Crystal record: Mg3La3Cu3As5P (P31m)

This crystal was derived from MgLaCuP2 (P3m1; itself a constructed crystal) by replacing 83.3% of the P by As in an ordered pattern.

How was it computed?
The geometry is from r2SCAN (VASP, 500 eV cutoff) under symmetry constraints. Values from the hybrid HSE06 (VASP) and PBEsol (GPAW) follow a separate relaxation.

Computing times, on virtual CPUs of a shared Intel Xeon server
Method | k-points | One run
r2SCAN (VASP) | 4×4×4 | not given
r2SCAN (GPAW) | 4×4×4 | 58 min on 4 CPUs
PBEsol (GPAW) | 4×4×4 | 15 min on 4 CPUs
mBJ (VASP) | 4×4×4 | not given
HSE06 (VASP) | 3×3×3 | not given
PBE0 (VASP) | 2×2×2 | not given
One run is the wall time to compute the 15-atom cell from scratch, at fixed geometry with those k-points, plus any analysis of its bands, orbitals and charges, which differs between methods. Semilocal runs correct the energies, forces and stresses of HSE06 (VASP) for a coarse k-mesh, and a single run's time leaves them out.

The formation energy's elemental references include orthorhombic P. The HSE06 k-mesh is coarse, which can put its gap about 0.05 eV off.

Where are the atoms?
data_Mg3La3Cu3As5P
_symmetry_space_group_name_H-M 'P31m'
_symmetry_Int_Tables_number 157
_cell_length_a 7.365
_cell_length_b 7.365
_cell_length_c 7.039
_cell_angle_alpha 90
_cell_angle_beta 90
_cell_angle_gamma 120
loop_
_atom_site_label
_atom_site_fract_x
_atom_site_fract_y
_atom_site_fract_z
Mg1 0 0.6736 0.5993
As1 0 0.6661 0.2381
As2 0.3333 0.6667 0.723
P1 0 0 0.7237
Cu1 0.3333 0.6667 0.3403
Cu2 0 0 0.3501
La1 0 0.3316 0.9982

What does the calculation predict?
Property | r2SCAN | HSE06 | PBEsol
Band gap (eV) | 0.69 | 1.02 | 0.43
Formation energy (eV/atom) | −1.032 | −1.049 | −0.853
Volume per atom (Å³) | 22.04 | 22.11 | 21.49
Harmonic-mean electron mass (m_e) | 0.506 | 0.471 | 0.442

In r2SCAN the gap is indirect; the valence edge is mainly Cu d and As p. PBE0 typically makes a semiconductor's gap 0.5 eV too wide. The hybrid PBE0 in the program VASP disagrees on the band gap, giving 1.64 eV.

What is known of its stability?
At 0 K, the machine-learned potential PET-MAD-S 1.6 finds no imaginary vibration at the zone centre. Its r2SCAN energy of mixing from MgLaCuP2 and MgLaCuAs2 in the P3m1 structure is +5 meV/atom.